Relaxed surfaces of NaPt3Si2 (Imm2)

Miller indices refer to the conventional cell with roughly a = 7.1 Å, b = 9.8 Å, c = 5.8 Å. A slab's termination, or an adsorbate's site, needn't be the most stable one. Unless it was free, the lattice is the bulk crystal's, which may come from another functional.

A (010) slab with Na11PtSi2 beyond the crystal's formula (Na18Pt22Si16), relaxed in r2SCAN:
56
Lattice="5.7984 0 0 0 13.9535 0 0 0 24.6277" pbc="T T F"
Na 2.991 9.191 6.55
Na 3.044 1.329 6.568
Na 3.022 5.348 6.588
Na 0.189 3.461 7.422
Pt 3.007 12.192 7.533
Na 0.039 7.113 7.615
Na 0.234 10.772 7.605
Na 0.008 13.714 7.626
Si 3.361 3.486 8.829
Si 2.607 7.05 8.984
Si 3.323 10.529 9.124
Si 2.657 13.903 9.072
Pt 1.568 2.057 9.649
Pt 4.432 1.431 9.75
Pt 1.578 4.939 9.675
Pt 4.418 5.602 9.722
Pt 4.416 8.414 9.82
Pt 1.564 9.065 9.896
Pt 1.57 11.943 10.116
Pt 4.46 12.579 10.073
Si 5.525 3.532 10.336
Si 5.49 10.449 10.578
Si 0.403 6.991 10.703
Si 0.441 0.063 10.775
Na 2.9 3.505 12.143
Pt 0.114 2.028 12.153
Pt 0.113 5.06 12.221
Na 3.174 0 12.314
Na 3.21 6.977 12.314
Pt 0.113 8.894 12.407
Na 2.9 10.449 12.485
Pt 0.114 11.925 12.474
Si 0.403 6.963 13.925
Si 0.441 13.891 13.853
Si 5.49 3.504 14.049
Si 5.525 10.421 14.292
Pt 1.57 2.011 14.512
Pt 4.46 1.374 14.555
Pt 1.564 4.888 14.732
Pt 4.416 5.539 14.807
Pt 4.418 8.351 14.906
Pt 4.432 12.523 14.878
Pt 1.578 9.014 14.953
Pt 1.568 11.896 14.979
Si 3.323 3.425 15.503
Si 2.657 0.051 15.556
Si 2.607 6.904 15.644
Si 3.361 10.467 15.798
Na 0.008 0.24 17.002
Na 0.234 3.182 17.023
Na 0.039 6.84 17.013
Pt 3.007 1.762 17.095
Na 0.189 10.493 17.205
Na 3.022 8.605 18.039
Na 2.991 4.763 18.078
Na 3.044 12.624 18.06

A (010) slab with Na7PtSi2 beyond the crystal's formula (Na10Pt10Si8), relaxed in r2SCAN:
28
Lattice="5.7984 0 0 0 6.9768 0 0 0 24.6277" pbc="T T F"
Na 3.025 1.726 6.65
Na 3.025 5.251 6.65
Na 0.18 3.488 7.566
Na 0.057 0 7.671
Si 3.352 3.488 8.996
Si 2.616 0 9.059
Pt 4.428 1.404 9.834
Pt 1.565 2.056 9.823
Pt 1.565 4.921 9.823
Pt 4.428 5.573 9.834
Si 5.502 3.488 10.474
Si 0.414 0 10.759
Na 3.208 0 12.314
Pt 0.119 1.955 12.314
Na 2.89 3.488 12.314
Pt 0.119 5.022 12.314
Si 0.414 0 13.869
Si 5.502 3.488 14.153
Pt 4.428 1.404 14.793
Pt 1.565 2.056 14.805
Pt 1.565 4.921 14.805
Pt 4.428 5.573 14.793
Si 2.616 0 15.569
Si 3.352 3.488 15.632
Na 0.057 0 16.957
Na 0.18 3.488 17.062
Na 3.025 1.726 17.978
Na 3.025 5.251 17.978

A (010) slab with Na3PtSi2 beyond the crystal's formula (Na8Pt16Si12), relaxed in r2SCAN:
36
Lattice="5.7984 0 0 0 6.9768 0 0 0 29.5315" pbc="T T F"
Na 0.265 3.488 7.576
Na 5.769 0 7.754
Si 3.343 3.488 8.871
Si 2.592 0 9.144
Pt 1.554 2.066 9.811
Pt 1.554 4.911 9.811
Pt 4.404 1.405 9.874
Pt 4.404 5.572 9.874
Si 5.471 3.488 10.461
Si 0.385 0 10.799
Na 3.222 0 12.301
Pt 0.137 1.98 12.32
Na 2.916 3.488 12.279
Pt 0.137 4.997 12.32
Si 0.423 0 13.82
Si 5.521 3.488 14.182
Pt 4.49 1.42 14.77
Pt 1.591 2.069 14.762
Pt 1.591 4.908 14.762
Pt 4.49 5.557 14.77
Si 2.621 0 15.35
Si 3.323 3.488 15.711
Pt 3.036 1.509 17.211
Na 0.323 3.488 17.23
Pt 3.036 5.468 17.211
Na 0.017 0 17.252
Si 3.284 3.488 18.732
Si 2.571 0 19.071
Pt 4.453 1.423 19.721
Pt 1.505 2.084 19.657
Pt 1.505 4.893 19.657
Pt 4.453 5.554 19.721
Si 5.491 3.488 20.387
Si 0.444 0 20.661
Na 2.87 3.488 21.778
Na 3.164 0 21.955

A (010) slab with Na6Pt2Si2 beyond the crystal's formula (Na16Pt32Si22), relaxed in r2SCAN:
70
Lattice="9.0717 0 0 1.6594 8.9187 0 0 0 29.5315" pbc="T T F"
Na 2.558 1.989 7.653
Na 5.419 4.399 7.745
Na 8.311 6.785 7.658
Na 3.185 7.083 8.163
Si 7.019 2.477 9.141
Si 1.105 4.223 9.104
Si 6.385 8.611 9.072
Pt 7.082 0.183 9.795
Pt 4.786 2 9.82
Pt 9.261 1.997 9.795
Pt 3.337 4.618 9.786
Pt 7.892 4.592 9.819
Pt 5.584 6.489 9.774
Pt 2.551 0.187 9.932
Pt 10.081 6.456 9.94
Si 2.474 2.502 10.494
Si 7.814 6.954 10.503
Si 1.933 8.594 10.548
Si 5.542 4.27 10.769
Na 3.64 6.55 12.116
Na 7.382 2.02 12.25
Na 4.486 0.063 12.33
Pt 1.493 1.267 12.343
Pt 3.907 3.179 12.31
Na 9.844 4.53 12.341
Pt 6.913 5.657 12.333
Pt 9.197 7.661 12.368
Si 5.573 4.221 13.832
Si 1.837 8.698 13.795
Si 2.42 2.546 14.158
Si 7.789 7.006 14.205
Pt 2.523 0.211 14.748
Pt 3.357 4.674 14.716
Pt 5.531 6.478 14.73
Pt 7.059 0.211 14.784
Pt 4.698 2.02 14.758
Pt 9.234 2.02 14.773
Pt 7.892 4.674 14.816
Pt 10.066 6.478 14.802
Si 3.253 7.006 15.327
Si 6.956 2.546 15.374
Si 1.037 4.221 15.7
Si 6.373 8.698 15.737
Na 9.022 0.063 17.202
Pt 6.028 1.267 17.189
Pt 8.443 3.179 17.222
Na 5.308 4.53 17.191
Pt 2.377 5.657 17.199
Pt 4.661 7.661 17.163
Na 2.846 2.02 17.282
Na 8.176 6.55 17.415
Si 1.006 4.27 18.762
Si 7.009 2.502 19.037
Si 3.278 6.954 19.029
Si 6.469 8.594 18.983
Pt 7.087 0.187 19.599
Pt 5.545 6.456 19.591
Pt 2.547 0.183 19.737
Pt 4.725 1.997 19.736
Pt 9.322 2 19.712
Pt 3.356 4.592 19.712
Pt 7.873 4.618 19.746
Pt 10.12 6.489 19.758
Si 2.483 2.477 20.39
Si 5.641 4.223 20.428
Si 1.849 8.611 20.459
Na 7.721 7.083 21.369
Na 0.883 4.399 21.787
Na 7.093 1.989 21.878
Na 3.775 6.785 21.873

A (010) slab with Na4Pt2Si4 beyond the crystal's formula (Na14Pt32Si24), relaxed in r2SCAN:
70
Lattice="9.0717 0 0 1.6594 8.9187 0 0 0 29.5315" pbc="T T F"
Na 2.842 2.055 7.592
Na 5.794 4.793 7.697
Na 10.34 8.579 7.698
Si 1.118 4.109 8.91
Si 6.483 8.573 9.026
Si 7.022 2.463 9.104
Si 3.316 6.926 9.11
Pt 2.567 0.133 9.832
Pt 9.266 1.932 9.817
Pt 4.767 1.959 9.841
Pt 3.429 4.621 9.815
Pt 7.078 0.192 9.936
Pt 7.977 4.555 9.866
Pt 10.156 6.365 9.857
Pt 5.539 6.453 9.936
Si 7.868 6.904 10.417
Si 2.467 2.489 10.462
Si 5.622 4.159 10.778
Si 1.906 8.609 10.778
Pt 1.594 1.174 12.317
Na 7.451 2.024 12.287
Pt 3.912 3.111 12.322
Na 0.837 4.447 12.309
Pt 6.962 5.63 12.325
Na 3.665 6.42 12.289
Pt 9.293 7.557 12.32
Na 6.205 8.905 12.293
Si 5.617 4.153 13.815
Si 1.916 8.609 13.817
Si 2.487 2.46 14.18
Si 7.853 6.924 14.175
Pt 2.593 0.121 14.769
Pt 7.129 0.121 14.762
Pt 4.771 1.931 14.768
Pt 9.307 1.931 14.763
Pt 3.419 4.576 14.772
Pt 7.955 4.576 14.76
Pt 5.602 6.391 14.769
Pt 10.137 6.391 14.762
Si 7.023 2.46 15.351
Si 3.317 6.924 15.356
Si 1.081 4.153 15.717
Si 6.452 8.609 15.714
Pt 6.13 1.174 17.215
Na 2.915 2.024 17.245
Pt 8.448 3.111 17.209
Na 5.373 4.447 17.222
Pt 2.426 5.63 17.206
Na 8.201 6.42 17.242
Pt 4.757 7.557 17.211
Na 1.669 8.905 17.238
Si 1.087 4.159 18.753
Si 6.442 8.609 18.753
Si 7.002 2.489 19.07
Si 3.332 6.904 19.114
Pt 2.542 0.192 19.596
Pt 10.075 6.453 19.596
Pt 7.103 0.133 19.699
Pt 4.73 1.932 19.714
Pt 9.302 1.959 19.69
Pt 3.441 4.555 19.666
Pt 7.965 4.621 19.716
Pt 5.62 6.365 19.674
Si 2.486 2.463 20.427
Si 7.852 6.926 20.421
Si 1.947 8.573 20.505
Si 5.654 4.109 20.621
Na 1.258 4.793 21.835
Na 5.804 8.579 21.833
Na 7.377 2.055 21.939

A (010) slab with Na11PtSi2 beyond the crystal's formula (Na18Pt22Si16), relaxed in r2SCAN:
56
Lattice="9.0717 0 0 1.6594 8.9187 0 0 0 24.6277" pbc="T T F"
Na 6.22 1.198 6.584
Na 2.017 5.347 6.613
Na 4.902 7.682 6.625
Na 2.595 2.115 7.5
Pt 8.636 3.253 7.495
Na 8.119 6.261 7.543
Na 5.522 4.366 7.599
Na 0.041 0.175 7.658
Si 6.522 8.563 8.886
Si 3.296 6.922 8.984
Si 7.122 2.441 9.068
Si 1.05 4.11 9.069
Pt 4.801 1.948 9.664
Pt 3.394 4.602 9.708
Pt 2.612 0.092 9.793
Pt 5.547 6.417 9.783
Pt 10.138 6.387 9.838
Pt 7.122 0.171 9.859
Pt 9.309 1.929 10.028
Pt 7.896 4.572 10.038
Si 2.566 2.442 10.463
Si 7.839 6.965 10.458
Si 5.587 4.149 10.717
Si 1.957 8.567 10.79
Na 4.566 0.047 12.314
Pt 1.693 1.121 12.314
Na 7.341 2.041 12.314
Pt 4.033 3.118 12.314
Na 0.859 4.429 12.314
Pt 6.892 5.806 12.314
Na 3.731 6.403 12.314
Pt 9.342 7.6 12.314
Si 1.957 8.567 13.837
Si 5.587 4.149 13.91
Si 2.566 2.442 14.165
Si 7.839 6.965 14.17
Pt 9.309 1.929 14.6
Pt 7.896 4.572 14.589
Pt 2.612 0.092 14.835
Pt 7.122 0.171 14.769
Pt 5.547 6.417 14.844
Pt 10.138 6.387 14.789
Pt 3.394 4.602 14.92
Pt 4.801 1.948 14.964
Si 7.122 2.441 15.56
Si 1.05 4.11 15.559
Si 3.296 6.922 15.644
Si 6.522 8.563 15.742
Na 0.041 0.175 16.969
Na 5.522 4.366 17.028
Na 2.595 2.115 17.127
Pt 8.636 3.253 17.132
Na 8.119 6.261 17.084
Na 6.22 1.198 18.043
Na 2.017 5.347 18.014
Na 4.902 7.682 18.003

A (010) slab with Na4 beyond the crystal's formula (Na8Pt12Si8), relaxed in r2SCAN:
28
Lattice="5.7984 0 0 0 6.9768 0 0 0 24.6277" pbc="T T F"
Na 3.007 5.276 6.623
Pt 3.017 1.723 7.426
Na 0.27 3.187 7.439
Na 5.777 0.191 7.558
Si 3.326 3.443 8.944
Si 2.645 0.043 8.981
Pt 1.569 4.92 9.672
Pt 4.425 5.556 9.721
Pt 4.44 1.392 9.972
Pt 1.566 2.021 10
Si 5.51 3.541 10.434
Si 0.423 6.95 10.74
Pt 0.043 2.126 12.314
Na 2.913 3.525 12.314
Pt 0.2 5.13 12.314
Na 3.197 6.932 12.314
Si 0.423 6.95 13.887
Si 5.51 3.541 14.193
Pt 1.566 2.021 14.627
Pt 4.44 1.392 14.656
Pt 4.425 5.556 14.906
Pt 1.569 4.92 14.956
Si 2.645 0.043 15.647
Si 3.326 3.443 15.683
Na 5.777 0.191 17.07
Pt 3.017 1.723 17.202
Na 0.27 3.187 17.188
Na 3.007 5.276 18.005

A (010) slab with Na5PtSi2 beyond the crystal's formula (Na16Pt34Si24), relaxed in r2SCAN:
74
Lattice="9.0717 0 0 1.6594 8.9187 0 0 0 29.5315" pbc="T T F"
Na 2.633 2.121 7.449
Pt 8.624 3.257 7.486
Na 8.316 6.236 7.507
Na 8.943 0.217 7.642
Na 5.522 4.404 7.564
Si 6.501 8.519 8.906
Si 7.087 2.388 8.977
Si 1.062 4.139 8.977
Si 3.28 6.941 9.154
Pt 4.777 1.927 9.657
Pt 3.394 4.598 9.708
Pt 2.591 0.105 9.797
Pt 5.54 6.39 9.833
Pt 7.082 0.168 9.909
Pt 10.131 6.373 9.881
Pt 9.278 1.944 10.031
Pt 7.889 4.536 10.046
Si 2.526 2.456 10.43
Si 7.826 6.927 10.479
Si 5.589 4.094 10.678
Si 1.91 8.6 10.821
Na 4.552 0.013 12.258
Pt 1.656 1.153 12.333
Na 7.366 2.02 12.295
Pt 3.986 3.103 12.276
Na 0.833 4.421 12.331
Na 3.725 6.392 12.261
Pt 9.305 7.582 12.34
Pt 6.924 5.713 12.37
Si 5.617 4.161 13.823
Si 1.94 8.621 13.806
Si 2.523 2.468 14.163
Si 7.844 6.944 14.198
Pt 2.617 0.128 14.765
Pt 7.153 0.128 14.766
Pt 4.798 1.94 14.768
Pt 9.334 1.94 14.763
Pt 3.414 4.586 14.762
Pt 7.95 4.586 14.769
Pt 5.591 6.401 14.774
Pt 10.127 6.401 14.758
Si 3.308 6.944 15.334
Si 7.059 2.468 15.369
Si 1.081 4.161 15.708
Si 6.476 8.621 15.726
Pt 6.192 1.153 17.199
Na 2.83 2.02 17.236
Na 5.369 4.421 17.201
Pt 2.388 5.713 17.162
Pt 4.769 7.582 17.191
Na 0.017 0.013 17.273
Pt 8.522 3.103 17.255
Na 8.261 6.392 17.27
Si 6.445 8.6 18.711
Si 1.053 4.094 18.854
Si 7.062 2.456 19.102
Si 3.29 6.927 19.052
Pt 4.743 1.944 19.5
Pt 3.353 4.536 19.486
Pt 2.546 0.168 19.622
Pt 7.127 0.105 19.734
Pt 5.595 6.373 19.651
Pt 10.076 6.39 19.698
Pt 7.929 4.598 19.824
Pt 9.313 1.927 19.874
Si 7.816 6.941 20.377
Si 2.551 2.388 20.555
Si 5.598 4.139 20.554
Si 1.965 8.519 20.626
Na 4.407 0.217 21.89
Pt 4.088 3.257 22.046
Na 0.986 4.404 21.967
Na 3.781 6.236 22.024
Na 7.169 2.121 22.083

A (010) slab with NaPtSi2 beyond the crystal's formula (Na6Pt16Si12), relaxed in r2SCAN:
34
Lattice="5.7984 0 0 0 6.9768 0 0 0 29.5315" pbc="T T F"
Na 0.002 0 7.673
Si 2.605 0 9.074
Si 3.362 3.488 9.145
Pt 4.416 1.401 9.869
Pt 1.577 2.051 9.868
Pt 1.577 4.926 9.868
Pt 4.416 5.576 9.869
Si 5.539 3.488 10.419
Si 0.4 0 10.794
Na 3.196 0 12.279
Pt 0.099 1.979 12.327
Na 2.902 3.488 12.338
Pt 0.099 4.998 12.327
Si 0.381 0 13.82
Si 5.474 3.488 14.185
Pt 4.442 1.418 14.765
Pt 1.543 2.07 14.766
Pt 1.543 4.906 14.766
Pt 4.442 5.559 14.765
Si 2.574 0 15.346
Si 3.28 3.488 15.712
Na 0.003 0 17.194
Pt 2.998 1.51 17.205
Pt 2.998 5.467 17.205
Na 0.297 3.488 17.253
Si 3.299 3.488 18.737
Si 2.64 0 19.112
Pt 4.476 1.438 19.663
Pt 1.517 2.088 19.662
Pt 1.517 4.889 19.662
Pt 4.476 5.539 19.663
Si 0.463 0 20.386
Si 5.504 3.488 20.458
Na 2.901 3.488 21.859

A (010) slab with Na5Pt beyond the crystal's formula (Na16Pt34Si22), relaxed in r2SCAN:
72
Lattice="5.7984 0 0 0 13.9535 0 0 0 29.5315" pbc="T T F"
Na 0.241 10.477 7.54
Pt 2.913 12.165 7.472
Na 5.676 13.762 7.504
Na 0.14 3.871 7.596
Na 2.503 7.113 8.108
Si 2.616 0 8.92
Si 3.229 10.487 9.004
Si 3.298 3.651 9.167
Pt 1.522 2.098 9.6
Pt 4.37 1.514 9.675
Pt 4.446 5.605 9.773
Pt 4.4 8.524 9.754
Pt 1.522 5.019 9.942
Pt 1.544 9.171 9.989
Pt 4.392 12.639 9.997
Pt 1.513 12.058 10.097
Si 5.525 3.523 10.441
Si 0.422 7.084 10.521
Si 5.424 10.5 10.502
Si 0.371 0.139 10.67
Na 3.123 7.041 12.07
Na 3.105 0.079 12.241
Pt 0.065 1.92 12.276
Na 2.793 3.533 12.321
Pt 5.75 4.943 12.346
Pt 0.057 8.878 12.357
Na 2.827 10.495 12.385
Pt 5.749 11.916 12.413
Si 0.258 6.943 13.755
Si 0.266 13.946 13.807
Si 5.354 3.468 14.167
Si 5.351 10.438 14.218
Pt 1.408 4.914 14.75
Pt 4.303 5.539 14.741
Pt 4.335 8.357 14.713
Pt 4.334 1.4 14.751
Pt 1.435 2.088 14.781
Pt 1.436 9.085 14.818
Pt 1.404 11.903 14.79
Pt 4.307 12.528 14.782
Si 2.452 7.004 15.313
Si 2.455 0.021 15.365
Si 3.165 3.495 15.725
Si 3.157 10.499 15.777
Pt 2.85 5.526 17.119
Na 5.726 6.947 17.146
Pt 2.956 8.564 17.175
Pt 2.851 12.499 17.186
Na 5.692 13.909 17.211
Pt 2.964 1.569 17.255
Na 0.206 3.409 17.291
Na 0.224 10.401 17.461
Si 3.27 3.35 18.861
Si 2.525 6.942 19.03
Si 3.321 10.358 19.011
Si 2.626 13.919 19.09
Pt 4.412 5.383 19.434
Pt 1.493 4.802 19.534
Pt 4.443 8.271 19.543
Pt 4.421 12.423 19.59
Pt 1.5 8.918 19.778
Pt 1.547 11.837 19.758
Pt 4.421 1.39 19.931
Pt 1.471 1.974 19.856
Si 0.399 13.791 20.365
Si 0.33 6.955 20.528
Si 5.515 3.488 20.611
Na 5.402 10.328 21.424
Na 3.039 13.571 21.936
Na 2.777 3.68 22.028
Na 3.14 6.965 21.992
Pt 0.014 5.277 22.06

A (010) slab with Na6Pt2 beyond the crystal's formula (Na16Pt32Si20), relaxed in r2SCAN:
68
Lattice="9.0717 0 0 1.6594 8.9187 0 0 0 29.5315" pbc="T T F"
Na 2.927 2.377 7.665
Na 10.658 8.643 7.813
Na 7.022 2.754 8.116
Na 6.47 8.321 8.109
Si 1.042 4.14 9.289
Si 3.402 6.841 9.33
Pt 2.462 0.056 9.739
Pt 9.363 1.993 9.741
Pt 3.364 4.531 9.847
Pt 7.014 0.197 9.902
Pt 4.907 1.914 9.866
Pt 10.201 6.443 9.918
Pt 5.562 6.296 10.007
Pt 7.96 4.629 10.057
Si 7.815 7.005 10.399
Si 2.615 2.332 10.467
Si 5.675 4.006 10.607
Si 1.832 8.714 10.786
Na 7.432 2.069 12.179
Na 6.177 8.904 12.198
Pt 1.594 1.18 12.305
Pt 3.995 3.116 12.343
Na 3.701 6.433 12.32
Pt 9.282 7.597 12.329
Na 0.862 4.452 12.387
Pt 6.969 5.714 12.396
Si 5.639 4.192 13.793
Si 1.909 8.635 13.807
Si 2.498 2.491 14.169
Si 7.848 6.966 14.193
Pt 9.305 1.957 14.724
Pt 10.132 6.421 14.738
Pt 2.589 0.161 14.768
Pt 7.124 0.161 14.763
Pt 4.769 1.957 14.807
Pt 3.427 4.607 14.752
Pt 7.963 4.607 14.779
Pt 5.596 6.421 14.793
Si 3.312 6.966 15.339
Si 7.033 2.491 15.363
Si 1.104 4.192 15.739
Si 6.444 8.635 15.725
Na 5.398 4.452 17.145
Pt 2.433 5.714 17.136
Pt 6.13 1.18 17.226
Pt 8.531 3.116 17.189
Na 8.236 6.433 17.211
Pt 4.746 7.597 17.203
Na 10.713 8.904 17.333
Na 2.896 2.069 17.353
Si 6.368 8.714 18.745
Si 1.139 4.006 18.925
Si 7.151 2.332 19.064
Si 3.279 7.005 19.133
Pt 3.424 4.629 19.474
Pt 10.098 6.296 19.525
Pt 2.478 0.197 19.629
Pt 5.665 6.443 19.613
Pt 0.372 1.914 19.665
Pt 7.899 4.531 19.685
Pt 6.998 0.056 19.792
Pt 4.827 1.993 19.791
Si 5.578 4.14 20.243
Si 7.938 6.841 20.201
Na 2.486 2.754 21.416
Na 1.935 8.321 21.423
Na 6.122 8.643 21.718
Na 7.463 2.377 21.866

A (010) slab with Na5Pt3 beyond the crystal's formula (Na16Pt36Si22), relaxed in r2SCAN:
74
Lattice="5.7984 0 0 0 13.9535 0 0 0 29.5315" pbc="T T F"
Na 0.023 3.49 7.297
Pt 2.919 2.096 7.486
Pt 2.912 4.9 7.488
Na 0.059 0.144 7.579
Na 0.054 6.835 7.593
Na 2.954 10.461 8.247
Si 2.942 7.002 8.568
Si 2.948 13.939 8.553
Si 2.955 3.5 9.321
Pt 1.463 8.392 9.822
Pt 4.423 8.386 9.806
Pt 1.473 12.542 9.806
Pt 4.427 12.547 9.787
Pt 1.513 1.565 9.98
Pt 4.397 1.563 9.952
Pt 1.508 5.437 9.996
Pt 4.389 5.428 9.97
Si 0.029 10.467 10.113
Si 0.055 3.5 10.444
Si 0.06 0.004 11.083
Si 0.051 6.979 11.115
Na 2.876 10.474 11.8
Pt 5.794 11.868 12.239
Na 3.009 13.882 12.179
Na 3.002 7.064 12.251
Pt 5.788 9.062 12.256
Pt 0.022 2.048 12.4
Na 2.857 3.502 12.36
Pt 0.009 4.942 12.424
Si 0.232 7.005 13.831
Si 0.238 13.92 13.752
Si 5.312 10.451 14.14
Si 5.33 3.498 14.285
Pt 4.32 1.4 14.719
Pt 1.407 9.047 14.739
Pt 1.411 11.861 14.709
Pt 4.309 12.525 14.681
Pt 1.42 2.088 14.813
Pt 4.31 5.581 14.823
Pt 4.306 8.395 14.792
Pt 1.41 4.917 14.851
Si 2.43 13.943 15.247
Si 2.413 6.99 15.392
Si 3.131 10.437 15.701
Si 3.137 3.522 15.779
Pt 2.921 1.44 17.131
Pt 2.908 12.5 17.108
Na 5.756 13.94 17.171
Pt 2.895 5.574 17.292
Pt 2.889 8.38 17.276
Na 0.103 10.378 17.28
Na 0.109 3.56 17.353
Na 5.776 6.968 17.732
Si 2.959 3.485 18.449
Si 2.95 10.463 18.417
Si 2.955 13.942 19.088
Si 2.929 6.975 19.418
Pt 4.407 12.005 19.535
Pt 1.498 1.925 19.58
Pt 4.412 1.923 19.551
Pt 1.49 12.013 19.561
Pt 1.528 4.895 19.744
Pt 4.372 4.9 19.726
Pt 4.362 9.05 19.709
Pt 1.524 9.056 19.725
Si 0.056 13.942 20.211
Si 0.049 3.503 20.978
Si 0.042 10.439 20.964
Na 0.055 6.981 21.285
Na 2.953 10.607 21.938
Pt 0.019 1.392 22.045
Na 2.958 3.345 21.953
Pt 0.013 12.542 22.043
Na 2.922 -0.001 22.235

A (010) slab with Na6Pt2 beyond the crystal's formula (Na10Pt14Si8), relaxed in r2SCAN:
32
Lattice="5.7984 0 0 0 6.9768 0 0 0 28.3396" pbc="T T F"
Na 2.679 0 6.975
Na 3.351 3.488 7.18
Na 5.703 0 9.344
Pt 2.997 1.619 9.304
Na 0.415 3.488 9.28
Pt 2.997 5.357 9.304
Si 3.285 3.488 10.731
Si 2.62 0 10.968
Pt 4.431 1.414 11.777
Pt 1.562 2.055 11.776
Pt 1.562 4.921 11.776
Pt 4.431 5.562 11.777
Si 5.476 3.488 12.313
Si 0.415 0 12.621
Na 3.182 0 14.17
Pt 0.105 1.945 14.17
Na 2.915 3.488 14.17
Pt 0.105 5.032 14.17
Si 0.415 0 15.719
Si 5.476 3.488 16.027
Pt 4.431 1.414 16.562
Pt 1.562 2.055 16.563
Pt 1.562 4.921 16.563
Pt 4.431 5.562 16.562
Si 2.62 0 17.371
Si 3.285 3.488 17.609
Na 5.703 0 18.996
Pt 2.997 1.619 19.036
Pt 2.997 5.357 19.036
Na 0.415 3.488 19.06
Na 3.351 3.488 21.159
Na 2.679 0 21.365

A (010) slab with Na3PtSi2 beyond the crystal's formula (Na14Pt34Si24), relaxed in r2SCAN:
72
Lattice="5.7984 0 0 0 13.9535 0 0 0 29.5315" pbc="T T F"
Na 5.693 0.222 7.504
Na 0.315 10.815 7.474
Pt 3.035 12.247 7.474
Na 0.019 6.733 7.638
Si 2.667 0.006 8.967
Si 3.322 10.522 8.958
Si 2.585 7.036 9.121
Si 3.37 3.536 9.16
Pt 1.582 2.08 9.747
Pt 4.427 8.423 9.771
Pt 1.575 9.109 9.815
Pt 4.404 1.448 9.857
Pt 1.566 4.973 9.854
Pt 4.41 5.611 9.863
Pt 4.456 12.6 10.016
Pt 1.585 11.991 10.073
Si 5.556 3.501 10.394
Si 5.493 10.483 10.471
Si 0.452 0.075 10.735
Si 0.384 7.017 10.766
Na 3.189 0.027 12.291
Pt 0.133 1.94 12.302
Na 2.898 3.49 12.315
Pt 0.072 4.976 12.303
Na 3.204 7.023 12.253
Pt 0.139 8.924 12.318
Na 2.914 10.479 12.34
Pt 0.066 11.933 12.415
Si 0.384 6.968 13.798
Si 0.375 13.949 13.822
Si 5.469 3.475 14.16
Si 5.472 10.451 14.219
Pt 1.535 4.914 14.715
Pt 4.434 5.547 14.729
Pt 4.452 8.378 14.744
Pt 4.443 1.408 14.762
Pt 1.544 2.08 14.769
Pt 1.553 9.064 14.787
Pt 1.534 11.895 14.802
Pt 4.434 12.527 14.816
Si 2.573 6.991 15.312
Si 2.57 0.014 15.372
Si 3.274 3.493 15.709
Si 3.283 10.474 15.733
Pt 2.965 5.508 17.116
Pt 3.032 1.548 17.23
Na 0.29 3.461 17.241
Na 0.015 6.963 17.191
Pt 3.038 8.518 17.213
Pt 2.971 12.466 17.228
Na 5.797 13.952 17.216
Na 0.305 10.419 17.279
Si 3.351 3.413 18.797
Si 3.284 10.425 18.765
Si 2.594 6.959 19.06
Si 2.657 13.941 19.137
Pt 1.557 4.842 19.515
Pt 4.484 5.451 19.458
Pt 1.505 2.04 19.674
Pt 4.474 8.333 19.716
Pt 1.511 11.831 19.669
Pt 4.466 12.469 19.677
Pt 4.481 1.409 19.785
Pt 1.528 9.019 19.76
Si 5.484 10.406 20.411
Si 0.471 13.906 20.372
Si 5.567 3.482 20.565
Si 0.423 6.92 20.573
Na 2.918 10.709 21.893
Na 2.794 3.266 22.027
Pt 0.136 5.194 22.057
Na 3.214 6.627 22.058
